Relaxed structures: TiCu3S4

One point defect at a time was put into TiCu3S4: Ti vacancy; Cu interstitial; H interstitial. The perfect cell has 32 atoms. Its lattice was held, and the atoms relaxed.

TiCu3S4 (P-43m), relaxed in PBEsol:
{"group": "P-43m", "cell": {"a": 5.369}, "sites": [["Cu", "3c", 0, 0.5, 0.5], ["S", "4e", 0.2565, 0.2565, 0.7435], ["Ti", "1b", 0.5, 0.5, 0.5]]}

A neutral Ti vacancy in TiCu3S4 (P-43m), 32-atom cell, relaxed in PBEsol:
{"group": "I-43m", "cell": {"a": 10.738}, "sites": [["Cu", "12d", 0, 0.25, 0.5], ["Cu", "12e", 0, 0, 0.2383], ["S", "8c", 0.1136, 0.1136, 0.1136], ["S", "24g", 0.1206, 0.1206, 0.6234], ["Ti", "6b", 0, 0, 0.5]]}

A neutral Cu interstitial in TiCu3S4 (P-43m), 32-atom cell, relaxed in PBEsol:
{"group": "R3m", "cell": {"a": 15.185, "c": 9.299}, "sites": [["Cu", "3a", 0, 0, 0.8473], ["Cu", "9b", 0.0816, 0.1632, 0.6646], ["Cu", "9b", 0.1668, 0.0834, 0.3274], ["Cu", "18c", 0.084, 0.4153, 0.666], ["S", "3a", 0, 0, 0.2511], ["S", "9b", 0.003, 0.5015, 0.2571], ["S", "9b", 0.083, 0.166, 0.9189], ["S", "9b", 0.1634, 0.0817, 0.5747], ["S", "18c", 0.0849, 0.4122, 0.9132], ["Ti", "3a", 0, 0, 0.4951], ["Ti", "9b", 0.004, 0.502, 0.4999]]}

A neutral H interstitial in TiCu3S4 (P-43m), 32-atom cell, relaxed in PBEsol:
33
Lattice="5.3688 5.3688 5.3688 -5.3688 5.3688 -5.3688 -5.3688 -5.3688 5.3688" pbc="T T T"
S -6.628 4.012 -3.963
Ti -7.97 2.719 -2.671
Cu -5.284 2.685 -2.637
Cu -2.622 5.351 -2.599
S -6.682 1.405 -1.346
S -3.914 3.981 -1.315
Cu -2.572 2.685 0.036
Cu -2.553 8.055 0.037
S -9.156 1.209 1.209
S -6.682 -1.346 1.405
S -3.919 1.38 1.38
S -6.704 3.98 1.398
S -1.325 4.048 1.438
S -3.91 6.776 1.394
H 0.333 1.648 1.648
Ti -7.97 -2.671 2.719
Cu -5.284 -2.637 2.685
Cu -2.572 0.036 2.685
Ti -8.029 2.684 2.684
Cu -5.324 2.682 2.682
Ti -2.659 2.704 2.704
Cu -2.65 5.4 2.745
Cu -0.113 3.11 3.11
S -6.628 -3.963 4.012
S -3.914 -1.315 3.981
S -6.704 1.398 3.98
S -1.325 1.438 4.048
S -3.982 4.005 4.005
S 1.572 4.076 4.076
Cu -2.622 -2.599 5.351
Cu -2.65 2.745 5.4
S -3.91 1.394 6.776
Cu -2.553 0.037 8.055
